Relaxed point defects in InAlAs2 (I-42d)

Each is one defect in a periodic cell, named by the atoms that it adds and removes. Nearby atoms may have rearranged, and its site needn't be the most stable one. Unless it was free, the lattice is the bulk crystal's, which may come from another functional.

One As vacancy (Al12As23In12, charge +3), relaxed in r2SCAN:
47
Lattice="2.9448 -8.8343 -5.8665 2.9448 8.8343 -5.8665 8.8343 -2.9448 5.8665" pbc="T T T"
In 5.914 -2.973 -8.863
In 5.582 3.232 -8.491
Al 9.125 -0.332 -8.437
As 4.375 -4.549 -7.364
As 7.315 -1.375 -7.296
As 4.407 1.267 -7.33
Al 6.195 -5.557 -6.203
In 2.972 -2.881 -5.879
In 8.848 -2.984 -5.816
Al 5.911 0.018 -5.836
Al 11.771 -0.015 -5.83
In 8.822 2.937 -5.809
Al 5.864 5.888 -5.831
As 13.059 -4.457 -4.37
As 10.449 -1.468 -4.392
As 4.573 -1.449 -4.407
As 7.23 1.457 -4.387
As 4.581 4.383 -4.413
As 7.191 -4.453 -4.33
In 8.899 -5.923 -2.953
Al 11.745 -2.941 -2.954
In 2.934 0.022 -2.985
Al 5.926 2.941 -2.956
Al 5.863 -2.906 -2.949
In 8.838 -0.006 -2.913
As 10.279 -10.1 -1.503
As 10.302 -4.266 -1.484
As 1.514 -1.637 -1.507
As 7.35 -1.632 -1.48
As 4.455 1.585 -1.508
As 10.326 1.623 -1.481
As 7.358 4.271 -1.47
As 7.399 -7.461 -1.425
As 4.457 -4.228 -1.419
In 11.455 5.612 -0.316
Al 8.816 -2.957 -0.038
In 5.95 0.015 -0.004
In 11.757 -0.008 0.005
Al 8.828 2.918 -0.04
As 10.155 -7.315 1.411
As 10.144 -1.498 1.43
As 4.248 -1.416 1.422
As 7.51 -4.396 1.456
As 7.545 1.464 1.453
Al 8.809 -5.88 2.906
In 5.858 -2.949 2.892
Al 8.862 -0.028 2.878

One As vacancy (Al12As23In12, charge -3), loosely relaxed in r2SCAN:
47
Lattice="2.9448 -8.8343 -5.8665 2.9448 8.8343 -5.8665 8.8343 -2.9448 5.8665" pbc="T T T"
In 5.841 -2.98 -8.678
As 7.36 -1.121 -7.547
As 4.351 1.342 -7.328
As 4.493 -4.764 -7.159
In 8.756 -2.804 -5.991
Al 5.854 -0.022 -5.934
In 2.965 -3.061 -5.803
Al 5.992 -6.236 -5.586
In 3.261 -8.697 -5.507
As 7.245 -4.375 -4.453
As 7.214 1.468 -4.452
As 13.085 -4.456 -4.377
As 4.589 -1.496 -4.4
As 10.454 -1.469 -4.444
As 4.55 4.451 -4.396
Al 5.456 -8.061 -3.658
In 3.293 -6.279 -3.001
In 8.834 0.001 -2.962
Al 5.902 2.948 -2.988
In 8.813 -5.869 -2.921
Al 5.899 -2.984 -2.923
Al 11.764 -2.982 -2.935
In 2.953 -0.043 -2.907
As 7.242 -7.538 -1.629
As 4.392 -4.265 -1.465
As 7.399 -1.655 -1.469
As 1.43 -1.626 -1.461
As 4.485 1.606 -1.508
As 10.277 1.644 -1.468
As 7.329 4.3 -1.481
As 10.358 -10.228 -1.369
As 10.339 -4.318 -1.417
Al 8.815 -8.794 -0.079
In 5.933 -5.879 -0.059
Al 8.856 -2.978 0.023
Al 2.957 -2.903 -0.025
In 5.877 -0.058 0.002
In 11.755 0.016 0.015
Al 8.797 2.963 0.023
As 10.219 -7.513 1.538
As 7.509 -4.424 1.49
As 10.148 -1.481 1.499
As 4.103 -1.313 1.483
As 7.511 1.445 1.494
Al 8.888 -5.936 2.921
In 5.84 -2.842 2.928
Al 8.827 -0.034 3.017

One As vacancy (Al12As23In12, charge +1), relaxed in r2SCAN:
47
Lattice="2.9448 -8.8343 -5.8665 2.9448 8.8343 -5.8665 8.8343 -2.9448 5.8665" pbc="T T T"
In 5.867 -2.941 -8.877
Al 9.003 -0.288 -8.584
As 4.353 -4.529 -7.378
As 4.419 1.291 -7.37
As 7.298 -1.378 -7.295
Al 6.101 -5.612 -6.156
Al 5.847 0.009 -5.853
In 2.964 2.937 -5.906
In 8.772 2.97 -5.87
Al 5.85 5.844 -5.944
In 8.86 -2.964 -5.841
In 3.088 -8.473 -5.51
As 7.187 -4.431 -4.362
As 13.128 -4.35 -4.423
As 4.533 -1.472 -4.394
As 10.46 -1.474 -4.389
As 7.202 1.453 -4.399
As 4.568 4.403 -4.419
In 3.009 -6.202 -3.231
In 8.855 -5.926 -2.951
Al 5.904 2.951 -2.961
Al 5.816 -2.959 -2.926
Al 11.757 -2.983 -2.923
In 2.878 -0.023 -2.946
In 8.825 -0.013 -2.93
Al 11.788 2.999 -2.851
As 4.321 -4.395 -1.606
As 7.335 -7.492 -1.472
As 10.267 -4.281 -1.473
As 7.32 -1.64 -1.48
As 4.427 1.59 -1.513
As 10.305 1.619 -1.47
As 7.358 4.271 -1.476
As 10.341 -10.12 -1.422
As 1.414 -1.479 -1.318
Al 8.827 -8.809 0.008
In 11.728 -5.878 0.026
Al 8.802 -2.951 -0.02
In 5.927 0.026 0.005
Al 8.877 2.987 -0.027
As 4.269 -1.501 1.406
As 10.147 -1.476 1.422
As 7.552 1.504 1.444
As 10.162 -7.371 1.513
As 7.512 -4.434 1.456
Al 8.819 -0.028 2.895
In 5.942 -2.942 2.976

One As vacancy (Al12As23In12, charge -1), relaxed in r2SCAN:
47
Lattice="2.9448 -8.8343 -5.8665 2.9448 8.8343 -5.8665 8.8343 -2.9448 5.8665" pbc="T T T"
In 6.372 -0.047 -11.185
Al 8.58 -0.183 -9.013
In 5.823 -2.978 -8.821
As 4.628 1.421 -7.584
As 4.33 -4.515 -7.331
As 7.303 -1.393 -7.31
In 3.053 2.893 -5.993
In 8.875 -2.951 -5.865
Al 5.843 0.038 -5.932
In 8.808 2.912 -5.899
Al 5.912 5.812 -5.919
Al 5.61 -5.71 -5.62
As 13.081 -4.424 -4.428
As 7.215 -4.333 -4.361
As 4.54 -1.416 -4.402
As 10.472 -1.434 -4.432
As 7.136 1.48 -4.375
As 4.55 4.394 -4.404
In 3.459 -5.869 -3.561
Al 11.832 -2.907 -2.965
In 8.818 0.014 -2.959
In 8.788 -5.884 -2.91
Al 5.885 -2.874 -2.897
In 2.913 0.015 -2.882
Al 5.779 2.926 -2.856
Al 11.803 2.924 -2.928
In 8.939 5.862 -2.821
As 7.204 -7.604 -1.635
As 4.419 -4.316 -1.55
As 10.276 -4.18 -1.51
As 10.314 1.604 -1.475
As 7.354 4.217 -1.457
As 1.475 -1.643 -1.428
As 7.334 -1.547 -1.428
As 10.498 -10.265 -1.29
As 4.213 1.702 -1.277
Al 8.833 -8.843 -0.116
In 11.7 -5.803 -0.013
Al 8.816 -2.909 0.006
In 5.811 0.046 0.037
Al 8.836 2.9 0.018
As 10.133 -7.373 1.398
As 7.525 -4.448 1.442
As 10.196 -1.446 1.431
As 4.293 -1.574 1.477
As 7.488 1.461 1.512
Al 8.814 -0.048 2.962

One As vacancy (Al12As23In12, charge +2, atomic moments summing to 0.4 μB), relaxed in r2SCAN:
47
Lattice="2.9448 -8.8343 -5.8665 2.9448 8.8343 -5.8665 8.8343 -2.9448 5.8665" pbc="T T T"
In 5.9 -2.969 -8.843
In 5.833 2.908 -8.822
Al 9.033 -0.275 -8.538
As 4.358 -4.544 -7.36
As 7.312 -1.372 -7.29
As 4.415 1.273 -7.344
Al 6.119 -5.608 -6.145
In 2.961 2.949 -5.892
Al 5.864 5.862 -5.888
In 8.858 -2.97 -5.831
Al 5.88 0.007 -5.839
Al 11.764 0.014 -5.847
In 8.802 2.958 -5.833
As 13.08 -4.43 -4.369
As 4.555 -1.466 -4.398
As 10.46 -1.469 -4.392
As 7.214 1.457 -4.388
As 4.579 4.4 -4.411
As 7.192 -4.434 -4.348
In 2.917 0.009 -2.972
Al 5.913 2.949 -2.952
In 8.87 -5.917 -2.946
Al 11.748 -2.957 -2.93
Al 5.847 -2.93 -2.929
In 8.835 -0.008 -2.922
Al 11.771 2.968 -2.907
As 10.294 -10.095 -1.48
As 4.401 -4.303 -1.501
As 10.28 -4.266 -1.473
As 7.339 -1.629 -1.477
As 4.435 1.595 -1.501
As 10.318 1.621 -1.474
As 7.36 4.273 -1.47
As 7.36 -7.473 -1.448
As 1.48 -1.577 -1.438
In 11.759 -5.849 0.007
Al 8.809 -2.946 -0.023
In 5.933 0.022 -0.002
Al 8.85 2.947 -0.037
In 11.652 5.865 -0.042
As 4.254 -1.455 1.415
As 10.156 -1.477 1.421
As 7.541 1.488 1.449
As 10.155 -7.341 1.46
As 7.516 -4.412 1.462
In 5.892 -2.948 2.929
Al 8.846 -0.019 2.878

One As vacancy (Al12As23In12, charge -2, atomic moments summing to 0.5 μB), relaxed in r2SCAN:
47
Lattice="2.9448 -8.8343 -5.8665 2.9448 8.8343 -5.8665 8.8343 -2.9448 5.8665" pbc="T T T"
In 6.068 0.207 -11.283
In 5.864 -3.002 -8.667
As 7.389 -1.105 -7.568
As 4.367 1.341 -7.353
As 4.511 -4.782 -7.114
In 8.783 -2.799 -6.001
Al 5.877 0.001 -5.948
In 2.976 -3.038 -5.818
Al 6.018 -6.251 -5.494
As 7.263 -4.36 -4.444
As 4.598 -1.478 -4.414
As 10.459 -1.463 -4.446
As 7.203 1.47 -4.436
As 4.555 4.432 -4.394
As 13.074 -4.485 -4.335
Al 5.764 -8.29 -3.572
In 3.067 -6.232 -3.229
In 8.837 0.001 -2.966
Al 5.891 2.943 -2.96
In 8.844 -5.841 -2.921
Al 5.89 -2.982 -2.937
Al 11.755 -2.978 -2.929
In 2.96 -0.032 -2.9
As 7.268 -7.502 -1.612
As 4.335 -4.344 -1.587
As 7.405 -1.665 -1.485
As 4.473 1.598 -1.46
As 10.273 1.64 -1.461
As 7.334 4.289 -1.468
As 10.342 -10.2 -1.369
As 10.344 -4.297 -1.408
As 1.405 -1.548 -1.393
Al 8.794 -8.782 -0.08
In 5.871 -5.87 -0.071
Al 2.93 -2.958 -0.075
Al 8.853 -2.966 0.026
In 5.93 -0.056 -0.011
In 11.763 0.011 0.007
Al 8.799 2.947 0.031
As 4.195 -1.432 1.415
As 10.123 -7.399 1.493
As 7.475 -4.41 1.462
As 10.156 -1.478 1.499
As 7.523 1.444 1.517
Al 8.835 -5.86 2.962
In 5.865 -2.879 2.953
Al 8.853 -0.029 3.03

One As vacancy (Al12As23In12, charge -4, atomic moments summing to 0.4 μB), relaxed in r2SCAN:
47
Lattice="2.9448 -8.8343 -5.8665 2.9448 8.8343 -5.8665 8.8343 -2.9448 5.8665" pbc="T T T"
In 5.816 -2.954 -8.717
As 7.398 -1.169 -7.514
As 4.444 1.383 -7.407
As 4.476 -4.723 -7.187
Al 5.87 -0.009 -5.96
In 8.727 -2.882 -5.935
In 2.962 2.929 -5.889
In 2.935 -3.045 -5.827
In 3.389 -8.519 -5.493
Al 5.704 -6.363 -5.432
As 7.16 -4.46 -4.447
As 13.13 -4.384 -4.433
As 4.591 -1.484 -4.423
As 10.45 -1.481 -4.441
As 7.198 1.474 -4.433
As 4.55 4.438 -4.393
Al 5.628 -8.31 -3.469
In 3.393 -6.246 -3.275
In 8.845 0.009 -2.963
In 8.792 -5.862 -2.914
Al 5.896 -2.987 -2.93
Al 11.802 -2.957 -2.943
In 2.961 -0.04 -2.896
Al 5.856 2.922 -2.943
As 7.276 -7.543 -1.556
As 4.373 -4.287 -1.508
As 7.389 -1.638 -1.476
As 10.286 1.65 -1.46
As 7.329 4.276 -1.477
As 10.354 -10.211 -1.386
As 10.336 -4.278 -1.439
As 1.42 -1.606 -1.44
As 4.39 1.64 -1.428
Al 8.83 -8.794 -0.055
In 5.904 -5.863 -0.057
Al 8.852 -2.954 0.018
Al 2.952 -2.935 -0.045
In 5.856 -0.033 -0.009
Al 8.814 2.981 0.034
As 10.169 -7.454 1.532
As 7.501 -4.406 1.479
As 10.154 -1.467 1.492
As 4.171 -1.412 1.474
As 7.498 1.465 1.484
Al 8.873 -5.9 2.92
In 5.86 -2.863 2.948
Al 8.813 -0.003 3.004

One Al vacancy (Al11As24In12, charge -3), loosely relaxed in r2SCAN:
47
Lattice="2.9448 -8.8343 -5.8665 2.9448 8.8343 -5.8665 8.8343 -2.9448 5.8665" pbc="T T T"
In 5.895 -0.001 -11.706
Al 8.788 -0.084 -8.765
In 5.994 -2.879 -8.747
In 5.794 2.867 -8.733
As 4.428 -4.544 -7.333
As 7.242 -1.166 -7.217
As 4.53 1.163 -7.21
In 8.776 -2.868 -5.963
In 3 2.867 -5.956
Al 5.892 -5.894 -5.873
Al 11.754 0.017 -5.87
Al 5.888 5.851 -5.879
In 3.033 -2.882 -5.763
In 8.741 2.867 -5.778
As 4.738 -1.336 -4.522
As 7.033 1.317 -4.541
As 4.578 -7.357 -4.383
As 7.209 -4.4 -4.411
As 13.094 -4.408 -4.365
As 10.432 -1.459 -4.413
As 4.561 4.397 -4.407
Al 5.802 -2.915 -2.983
In 3.027 -0.087 -2.996
In 8.756 0.087 -3.01
Al 5.965 2.888 -3.003
In 8.824 -5.862 -2.917
Al 11.808 -2.845 -2.898
Al 11.771 2.938 -2.932
In 8.843 5.876 -2.935
As 10.314 -10.143 -1.464
As 7.339 -7.508 -1.477
As 4.416 -4.3 -1.474
As 10.338 -4.261 -1.455
As 1.471 -1.622 -1.467
As 7.364 -1.638 -1.497
As 4.423 1.628 -1.486
As 10.3 1.619 -1.46
As 7.356 4.26 -1.464
Al 8.841 -2.938 -0.014
In 5.901 -0.005 -0.027
Al 8.852 2.965 0.006
As 7.513 -4.429 1.446
As 10.158 -7.357 1.463
As 4.272 -1.484 1.451
As 10.171 -1.483 1.476
As 7.516 1.481 1.47
Al 8.861 0.008 2.931

One Al vacancy (Al11As24In12, charge -2, atomic moments summing to 0.5 μB), relaxed in r2SCAN:
47
Lattice="2.9448 -8.8343 -5.8665 2.9448 8.8343 -5.8665 8.8343 -2.9448 5.8665" pbc="T T T"
In 5.893 0 -11.712
In 5.949 -2.904 -8.779
Al 8.81 -0.045 -8.796
In 5.852 2.905 -8.764
As 4.417 -4.537 -7.333
As 7.255 -1.189 -7.303
As 4.501 1.204 -7.309
Al 5.901 -5.882 -5.895
In 8.76 -2.859 -5.908
Al 11.753 0.005 -5.872
In 3.012 2.865 -5.885
Al 5.888 5.85 -5.876
In 8.753 2.876 -5.751
In 3.025 -2.888 -5.745
As 4.721 -1.334 -4.529
As 7.052 1.333 -4.529
As 4.588 -7.343 -4.405
As 7.192 -4.392 -4.403
As 13.085 -4.422 -4.39
As 10.416 -1.443 -4.396
As 4.586 4.387 -4.388
Al 5.793 -2.898 -2.976
In 3.028 -0.102 -2.98
In 8.75 0.097 -2.984
Al 5.982 2.885 -2.98
In 8.82 -5.867 -2.916
Al 11.78 -2.908 -2.93
Al 11.776 2.932 -2.918
In 8.841 5.875 -2.932
As 10.313 -10.143 -1.468
As 7.33 -7.5 -1.464
As 4.434 -4.297 -1.458
As 10.333 -4.273 -1.453
As 1.47 -1.628 -1.452
As 7.368 -1.643 -1.5
As 4.427 1.631 -1.494
As 10.317 1.597 -1.447
As 7.346 4.28 -1.447
Al 8.846 -2.939 -0.013
In 5.899 -0.007 -0.031
Al 8.84 2.947 0.002
As 4.276 -1.487 1.449
As 10.143 -7.364 1.461
As 7.529 -4.425 1.457
As 10.179 -1.495 1.487
As 7.511 1.477 1.472
Al 8.861 0.008 2.931

One In vacancy (Al12As24In11, charge -3), relaxed in r2SCAN:
47
Lattice="2.9448 -8.8343 -5.8665 2.9448 8.8343 -5.8665 8.8343 -2.9448 5.8665" pbc="T T T"
In 5.784 -2.873 -8.887
As 7.367 -1.313 -7.381
As 4.415 1.314 -7.371
As 4.438 -4.585 -7.346
In 2.95 -2.983 -5.86
In 8.845 -2.929 -5.894
Al 5.89 -0.007 -5.902
In 2.953 2.926 -5.854
Al 5.836 -5.96 -5.807
As 4.44 -7.544 -4.606
As 13.229 -4.255 -4.577
As 7.216 -4.419 -4.42
As 4.567 -1.457 -4.395
As 10.487 -1.464 -4.417
As 7.209 1.471 -4.402
As 4.57 4.437 -4.397
In 3.049 -5.989 -3.052
Al 5.843 -8.754 -3.034
Al 11.829 -3.034 -3.014
In 8.835 -5.902 -2.928
Al 5.887 -2.959 -2.944
In 8.866 0.002 -2.929
Al 5.882 2.955 -2.93
In 2.854 -0.101 -2.83
As 7.348 -7.53 -1.468
As 4.41 -4.288 -1.485
As 10.315 -4.258 -1.46
As 7.362 -1.63 -1.461
As 4.401 1.621 -1.474
As 10.317 1.645 -1.451
As 7.392 4.271 -1.482
As 10.473 -10.275 -1.294
As 1.314 -1.512 -1.283
Al 8.906 -8.876 -0.092
Al 2.889 -2.916 -0.088
In 5.918 -5.868 0.004
Al 8.837 -2.955 0.028
In 5.86 -0.005 0.026
Al 8.882 3.012 0.069
As 10.15 -7.396 1.478
As 7.529 -4.42 1.518
As 4.244 -1.511 1.472
As 10.146 -1.474 1.506
As 7.526 1.472 1.456
Al 8.945 -5.859 3.001
In 5.974 -2.829 3.018
Al 8.742 -0.041 3.008

One In vacancy (Al12As24In11, charge -2, atomic moments summing to 0.5 μB), relaxed in r2SCAN:
47
Lattice="2.9448 -8.8343 -5.8665 2.9448 8.8343 -5.8665 8.8343 -2.9448 5.8665" pbc="T T T"
In 5.799 -2.845 -8.904
As 7.365 -1.309 -7.38
As 4.419 1.31 -7.372
As 4.471 -4.557 -7.342
In 2.953 -2.979 -5.859
In 8.832 -2.931 -5.892
Al 5.887 -0.007 -5.899
In 2.967 2.934 -5.873
Al 5.853 -5.954 -5.801
Al 11.806 -0.021 -5.843
As 4.432 -7.532 -4.622
As 13.219 -4.234 -4.596
As 7.222 -4.422 -4.409
As 4.575 -1.466 -4.399
As 10.46 -1.485 -4.385
As 7.206 1.47 -4.405
As 4.563 4.441 -4.395
Al 5.829 -8.761 -3.027
In 3.057 -5.994 -3.029
Al 11.83 -3.04 -2.998
In 8.846 -5.894 -2.921
Al 5.886 -2.96 -2.938
In 8.848 0.009 -2.917
Al 5.875 2.948 -2.934
In 2.882 -0.098 -2.843
As 7.369 -7.55 -1.484
As 4.407 -4.284 -1.476
As 10.318 -4.261 -1.452
As 7.358 -1.632 -1.458
As 4.405 1.621 -1.471
As 7.37 4.242 -1.457
As 10.346 -10.179 -1.42
As 10.313 1.644 -1.45
As 1.327 -1.501 -1.305
Al 2.887 -2.913 -0.059
In 5.912 -5.886 0
Al 8.837 -2.952 0.021
In 5.868 -0.005 0.019
Al 8.891 2.997 0.083
As 10.174 -7.386 1.507
As 7.541 -4.443 1.498
As 4.247 -1.496 1.478
As 10.179 -1.488 1.484
As 7.523 1.456 1.476
Al 8.931 -5.863 3.008
In 5.925 -2.935 2.975
Al 8.852 -0.018 2.972

One interstitial As atom (Al12As25In12, charge +1), relaxed in r2SCAN:
49
Lattice="2.9448 -8.8343 -5.8665 2.9448 8.8343 -5.8665 8.8343 -2.9448 5.8665" pbc="T T T"
In 5.869 -2.896 -8.897
Al 8.78 -0.133 -8.551
In 5.67 3.092 -8.531
As 4.288 -4.469 -7.489
As 7.315 -1.514 -7.193
As 4.314 1.264 -7.234
Al 6.091 -5.657 -6.52
In 8.878 -3.104 -5.855
In 14.668 -2.914 -5.867
Al 5.872 -0.047 -5.859
Al 11.753 -0.043 -5.767
As 6.275 -6.959 -4.598
As 7.291 1.431 -4.522
As 4.549 4.439 -4.457
As 13.037 -4.409 -4.442
As 4.532 -1.486 -4.394
As 10.412 -1.548 -4.355
As 7.1 -4.509 -4.331
As 4.12 -7.619 -3.827
Al 6.025 2.978 -3.166
In 2.885 0.012 -3.006
In 8.876 -5.959 -2.86
Al 11.748 -2.988 -2.906
Al 5.795 -2.939 -2.907
In 8.806 -0.018 -2.935
As 4.587 1.625 -1.813
As 1.458 -1.556 -1.452
As 7.31 -1.633 -1.483
As 10.303 1.606 -1.486
As 7.392 4.225 -1.541
As 10.279 -10.103 -1.436
As 7.396 -7.57 -1.385
As 10.288 -4.283 -1.423
As 4.404 -4.228 -1.379
In 5.81 0.027 -0.054
In 5.953 -5.886 -0.021
In 11.748 -5.906 0.049
Al 2.911 -2.877 0.019
Al 8.782 -2.945 -0.02
In 11.702 -0.008 0.046
Al 8.828 2.912 -0.045
As 7.455 1.47 1.395
As 10.103 -7.338 1.523
As 7.483 -4.374 1.484
As 10.061 -1.467 1.462
As 4.201 -1.416 1.504
In 5.877 -2.882 2.938
Al 8.729 -0.002 2.873
Al 8.796 -5.83 2.955

One interstitial As atom (Al12As25In12, charge +3), loosely relaxed in r2SCAN:
49
Lattice="2.9448 -8.8343 -5.8665 2.9448 8.8343 -5.8665 8.8343 -2.9448 5.8665" pbc="T T T"
In 6.036 -2.827 -8.642
As 4.566 1.154 -7.487
As 4.348 -4.562 -7.365
As 7.498 -1.241 -7.267
In 3.142 2.709 -6.063
Al 5.891 -5.921 -5.92
Al 11.737 -0.014 -5.852
In 2.984 8.775 -5.883
In 8.85 -2.955 -5.8
Al 5.941 -0.026 -5.831
As 4.566 -7.369 -4.453
As 4.488 4.387 -4.459
As 13.07 -4.509 -4.442
As 7.161 -4.425 -4.432
As 4.555 -1.477 -4.429
As 10.466 -1.485 -4.362
As 7.239 1.489 -4.403
Al 5.926 -8.799 -3
In 2.99 -5.878 -2.992
Al 5.831 -2.971 -2.955
Al 5.845 2.916 -2.991
In 8.78 -5.809 -2.883
Al 11.736 -3.017 -2.947
In 8.785 -0.054 -2.926
In 2.986 0.009 -2.93
As 7.249 4.336 -1.579
As 7.38 -7.533 -1.498
As 4.402 -4.295 -1.464
As 7.322 -1.671 -1.501
As 1.491 -1.618 -1.513
As 4.437 1.63 -1.483
As 10.203 -10.273 -1.387
As 10.284 -4.242 -1.434
As 10.315 1.57 -1.437
Al 8.683 3.044 -0.18
In 5.859 -0.072 -0.073
In 5.912 -5.9 -0.035
In 11.714 -5.869 0.027
Al 2.924 -2.955 -0.048
Al 8.774 -2.937 -0.017
As 4.233 -1.483 1.428
As 10.197 1.438 1.393
As 7.482 1.482 1.45
As 10.125 -7.397 1.475
As 7.509 -4.429 1.465
As 10.127 -1.429 1.464
Al 8.862 -5.865 2.919
In 5.859 -2.949 2.853
Al 8.672 -0.122 3.064

One interstitial As atom (Al12As25In12, charge -1), loosely relaxed in r2SCAN:
49
Lattice="2.9448 -8.8343 -5.8665 2.9448 8.8343 -5.8665 8.8343 -2.9448 5.8665" pbc="T T T"
In 5.883 -2.911 -8.825
As 4.424 -4.563 -7.387
As 7.387 -1.304 -7.359
As 4.506 1.322 -7.421
In 3.226 3.146 -6.074
Al 5.895 -5.854 -5.905
In 8.839 -2.925 -5.861
Al 5.922 0.012 -5.901
Al 11.674 0.058 -5.866
In 8.737 2.966 -5.879
As 4.573 -7.33 -4.468
As 4.576 -1.496 -4.507
As 7.164 -4.366 -4.418
As 13.116 -4.364 -4.419
As 10.422 -1.426 -4.37
As 7.189 1.462 -4.394
As 4.651 4.458 -4.337
Al 5.877 -8.794 -2.971
In 2.943 -5.837 -3.046
Al 5.826 -2.916 -2.987
Al 11.77 -2.913 -2.955
In 8.762 -5.795 -2.922
In 8.834 0.043 -2.855
Al 5.941 2.951 -2.911
In 3.236 -0.098 -2.773
As 10.369 1.801 -1.578
As 7.287 -7.453 -1.478
As 4.365 -4.241 -1.517
As 10.28 -4.172 -1.468
As 7.259 -1.607 -1.524
As 7.392 4.293 -1.451
As 10.227 -10.047 -1.438
As 1.507 -1.667 -1.408
As 4.526 1.674 -1.387
In 11.732 -5.875 -0.091
Al 2.981 -2.939 0.037
Al 8.849 -2.799 -0.008
Al 8.861 2.953 0.011
In 5.968 0.043 0.078
As 9.773 -0.549 0.558
As 7.419 -4.349 1.332
As 10.106 -7.296 1.414
As 4.28 -1.427 1.47
As 7.49 1.583 1.566
As 9.786 -2.302 2.317
Al 8.841 -5.704 2.811
In 5.902 -2.905 2.938
Al 8.867 -0.03 2.885
In 8.824 -2.89 5.782

One interstitial As atom (Al12As25In12, charge -3), loosely relaxed in r2SCAN:
49
Lattice="2.9448 -8.8343 -5.8665 2.9448 8.8343 -5.8665 8.8343 -2.9448 5.8665" pbc="T T T"
In 6.088 -3.134 -9.035
As 7.331 -1.366 -7.467
As 4.476 -4.54 -7.352
As 4.386 1.301 -7.377
Al 5.804 -0.15 -6.068
Al 5.98 -5.866 -5.906
In 8.726 -2.802 -5.807
In 8.75 2.93 -5.794
Al 5.456 5.766 -5.835
In 3.336 2.81 -5.546
As 7.117 1.213 -4.603
As 4.606 -7.305 -4.428
As 4.551 -1.487 -4.425
As 10.477 -1.459 -4.374
As 7.169 -4.376 -4.339
As 13.168 -4.326 -4.234
As 5.11 4.079 -4.016
Al 5.897 -8.819 -2.957
In 2.926 -5.877 -2.951
In 8.672 -0.219 -3.022
In 8.85 -5.889 -2.948
Al 5.758 -2.991 -2.871
Al 11.72 -2.925 -2.901
In 3.093 0.191 -2.949
In 8.721 5.914 -2.847
Al 6.649 2.742 -2.662
Al 11.593 2.943 -2.711
As 9.162 2.136 -2.21
As 1.586 -1.408 -1.619
As 7.338 -7.477 -1.46
As 10.291 -10.104 -1.436
As 4.264 -4.257 -1.383
As 10.277 -4.26 -1.428
As 7.261 -1.703 -1.416
As 4.658 1.711 -1.442
As 7.426 4.445 -1.081
As 11.699 2.286 -0.296
Al 8.816 -8.785 0.027
In 11.741 -5.931 0.035
Al 8.8 -2.937 0.037
In 0.027 0.01 -0.013
In 5.846 -0.039 0.111
Al 9.121 2.935 0.081
As 4.133 -1.547 1.446
As 10.157 -1.42 1.44
As 7.466 -4.364 1.515
As 7.581 1.494 1.484
As 10.051 -7.31 1.562
Al 8.852 0.013 2.968

One interstitial As atom (Al12As25In12, charge +2, atomic moments summing to 0.5 μB), loosely relaxed in r2SCAN:
49
Lattice="2.9448 -8.8343 -5.8665 2.9448 8.8343 -5.8665 8.8343 -2.9448 5.8665" pbc="T T T"
In 6.105 -2.894 -8.712
As 4.558 1.165 -7.465
As 4.318 -4.556 -7.404
As 7.486 -1.28 -7.272
Al 5.853 -5.9 -5.951
In 3.235 2.788 -6.001
Al 11.735 -0.021 -5.852
In 2.961 8.772 -5.88
In 8.873 -2.979 -5.816
Al 5.943 -0.041 -5.837
As 4.574 -7.378 -4.461
As 7.118 -4.391 -4.468
As 13.101 -4.526 -4.409
As 4.511 -1.46 -4.446
As 10.482 -1.511 -4.361
As 7.267 1.439 -4.384
As 4.704 4.396 -4.443
Al 5.913 -8.809 -2.979
In 2.991 -5.888 -3
Al 5.822 -2.94 -2.984
In 2.932 0.041 -2.965
Al 5.946 2.902 -2.958
In 8.677 -5.833 -2.923
Al 11.752 -3.037 -2.938
In 8.828 -0.079 -2.896
As 7.339 -7.532 -1.456
As 4.432 -4.297 -1.494
As 10.221 -4.247 -1.479
As 1.502 -1.617 -1.502
As 7.261 -1.624 -1.489
As 4.393 1.664 -1.538
As 7.337 4.281 -1.507
As 10.227 -10.239 -1.4
As 10.344 1.562 -1.418
Al 3 -2.937 -0.067
Al 8.743 -2.913 -0.05
In 5.765 -0.008 -0.058
In 5.898 -5.894 0.003
In 11.684 -5.853 -0.018
Al 8.689 2.933 -0.043
As 10.09 -1.402 1.434
As 10.309 1.37 1.422
As 10.128 -7.392 1.468
As 7.52 -4.414 1.474
As 4.241 -1.487 1.453
As 7.297 1.49 1.459
Al 8.863 -5.871 2.931
In 5.868 -2.954 2.891
Al 8.593 -0.038 2.966

One interstitial As atom (Al12As25In12, charge -2, atomic moments summing to 0.4 μB), loosely relaxed in r2SCAN:
49
Lattice="2.9448 -8.8343 -5.8665 2.9448 8.8343 -5.8665 8.8343 -2.9448 5.8665" pbc="T T T"
In 5.91 -0.017 -11.703
In 5.881 -2.974 -8.918
Al 8.836 0.006 -8.762
As 7.321 -1.314 -7.359
As 4.449 1.285 -7.357
As 4.441 -4.529 -7.283
In 8.778 -2.876 -5.864
Al 5.872 -0.034 -5.901
Al 5.918 -5.858 -5.83
In 2.946 -2.942 -5.786
In 8.867 2.971 -5.775
Al 5.913 5.883 -5.83
In 3.213 2.724 -5.619
As 7.11 1.499 -4.479
As 4.6 -7.349 -4.384
As 4.593 -1.455 -4.359
As 10.515 -1.516 -4.42
As 7.229 -4.398 -4.346
As 13.05 -4.321 -4.337
As 4.796 4.381 -4.255
In 8.576 -0.309 -3.187
In 2.959 -5.88 -2.926
In 8.87 -5.88 -2.898
Al 5.866 -2.972 -2.893
Al 11.762 -2.91 -2.896
In 8.86 5.886 -2.898
In 3.04 0.034 -2.818
Al 11.692 2.879 -2.801
Al 6.097 2.969 -2.816
As 9.39 1.951 -2.274
As 1.545 -1.597 -1.463
As 10.349 -10.131 -1.442
As 7.377 -7.503 -1.425
As 4.422 -4.285 -1.429
As 10.324 -4.24 -1.411
As 7.296 -1.68 -1.376
As 4.517 1.697 -1.403
As 7.391 4.363 -1.317
As 11.181 2.025 -0.509
Al 8.868 -8.835 0.028
Al 8.859 -2.91 0.043
Al 8.916 2.93 0.006
In 5.921 0.025 0.081
As 10.119 -7.349 1.545
As 7.595 -4.373 1.51
As 4.281 -1.457 1.518
As 7.578 1.497 1.507
As 10.197 -1.505 1.559
Al 8.881 0.017 2.976
